Relaxed surfaces of BaS4H2 (P21)

Miller indices refer to the conventional cell with roughly a = 10.3 Å, b = 6.9 Å, c = 4.2 Å, beta = 102.3°. A slab's termination, or an adsorbate's site, needn't be the most stable one. Unless it was free, the lattice is the bulk crystal's, which may come from another functional.

A (100) slab (2 Ba, 4 H and 8 S atoms), relaxed in r2SCAN+rVV10 with the first 6 atoms held:
14
Lattice="4.167 0 0 0 6.6786 0 0 0 26.1642" pbc="T T F"
S 2.573 3.404 11.292
Ba 3.407 0.011 11.422
S 1.418 2.187 12.588
S 1.232 5.527 13.576
Ba 3.411 3.351 14.742
S 0.077 0.065 14.873
H 0.287 1.077 7.999
S 1.252 1.285 8.911
H 1.02 2.636 9.04
S 1.438 4.597 10.058
S 1.213 1.258 16.106
H 1.631 5.975 17.124
S 1.399 4.624 17.253
H 2.363 4.416 18.165

A (100) slab (2 Ba, 4 H and 8 S atoms), relaxed in r2SCAN+rVV10 with the first 4 atoms held:
14
Lattice="4.167 0 0 0 6.6786 0 0 0 25.2091" pbc="T T F"
S 1.409 4.62 11.286
S 2.573 3.404 12.507
Ba 3.407 0.011 12.638
S 1.418 2.187 13.803
S 3.496 5.293 8.12
H 0.384 4.477 8.286
H 0.489 0.7 9.258
H 2.92 4.886 9.278
H 0.905 2.495 10.145
S 1.34 1.207 10.18
S 1.248 5.613 14.893
Ba 3.427 3.335 15.886
S 0.127 0.178 16.185
S 1.257 1.421 17.37

A (100) slab (4 Ba, 8 H and 16 S atoms), relaxed in r2SCAN+rVV10 with the first 16 atoms held:
28
Lattice="4.167 0 0 0 6.6786 0 0 0 36.5659" pbc="T T F"
S 1.418 2.187 12.588
S 1.232 5.527 13.576
Ba 3.411 3.351 14.742
S 0.077 0.065 14.873
S 1.241 1.281 16.094
H 1.636 5.886 17.086
S 1.377 4.535 17.16
H 2.241 0.989 18.264
H 2.114 4.328 18.302
S 2.978 1.195 19.406
H 2.719 2.547 19.479
S 3.114 4.62 20.472
S 0.111 3.404 21.693
Ba 0.944 0.011 21.824
S 3.123 2.187 22.99
S 2.937 5.527 23.978
H 0.268 1.056 8.013
S 1.239 1.273 8.916
H 0.993 2.62 9.047
S 1.411 4.589 10.058
S 2.546 3.387 11.284
Ba 3.4 6.672 11.425
Ba 0.955 3.332 25.141
S 1.809 0.047 25.282
S 2.944 1.25 26.508
H 3.362 5.96 27.519
S 3.116 4.612 27.65
H 4.088 4.396 28.553
